Relaxed crystal structures

K2AgCrCl6 (P-3m1), relaxed in r2SCAN+U:
{"group": "P-3m1", "cell": {"a": 6.932, "c": 6.617}, "sites": [["K", "2d", "1/3", "2/3", 0.3275], ["Ag", "1a", 0, 0, 0], ["Cr", "1b", 0, 0, 0.5], ["Cl", "6i", 0.161, 0.839, 0.7078]]}

CrICl2 (C2/m), relaxed in r2SCAN+U:
{"group": "C2/m", "cell": {"a": 6.116, "b": 11.529, "c": 6.529, "beta": 102.28}, "sites": [["Cr", "4g", 0, 0.1741, 0], ["I", "4i", 0.215, 0, 0.2454], ["Cl", "8j", 0.2304, 0.3146, 0.2104]]}

CrWCl6 (R3), relaxed in r2SCAN+U:
{"group": "R3", "cell": {"a": 6.192, "c": 18.04}, "sites": [["Cr", "3a", 0, 0, 0.3333], ["W", "3a", 0, 0, 0.6664], ["Cl", "9b", 0.348, 0.9879, 0.075], ["Cl", "9b", 0.6403, 0.9872, 0.9249]]}

CrWI2Cl4 (P-1), relaxed in r2SCAN+U:
{"group": "P-1", "cell": {"a": 6.309, "b": 6.554, "c": 6.968, "alpha": 64.16, "beta": 79.42, "gamma": 80.48}, "sites": [["Cr", "1a", 0, 0, 0], ["W", "1d", 0.5, 0, 0], ["I", "2i", 0.2576, 0.3057, 0.6702], ["Cl", "2i", 0.1785, 0.0584, 0.2397], ["Cl", "2i", 0.2848, 0.7148, 0.0042]]}

CrWCl6 (R-3), relaxed in r2SCAN+U:
{"group": "R-3", "cell": {"a": 6.039, "c": 16.557}, "sites": [["Cr", "3a", 0, 0, 0], ["W", "3b", 0, 0, 0.5], ["Cl", "18f", 0.3237, 0.3256, 0.0819]]}

CrWI2Cl4 (P-1), relaxed in r2SCAN:
{"group": "P-1", "cell": {"a": 6.136, "b": 6.592, "c": 6.975, "alpha": 64.49, "beta": 80.25, "gamma": 81.07}, "sites": [["Cr", "1a", 0, 0, 0], ["W", "1d", 0.5, 0, 0], ["I", "2i", 0.2584, 0.3039, 0.6731], ["Cl", "2i", 0.1841, 0.0569, 0.2408], ["Cl", "2i", 0.2863, 0.716, 0.0032]]}
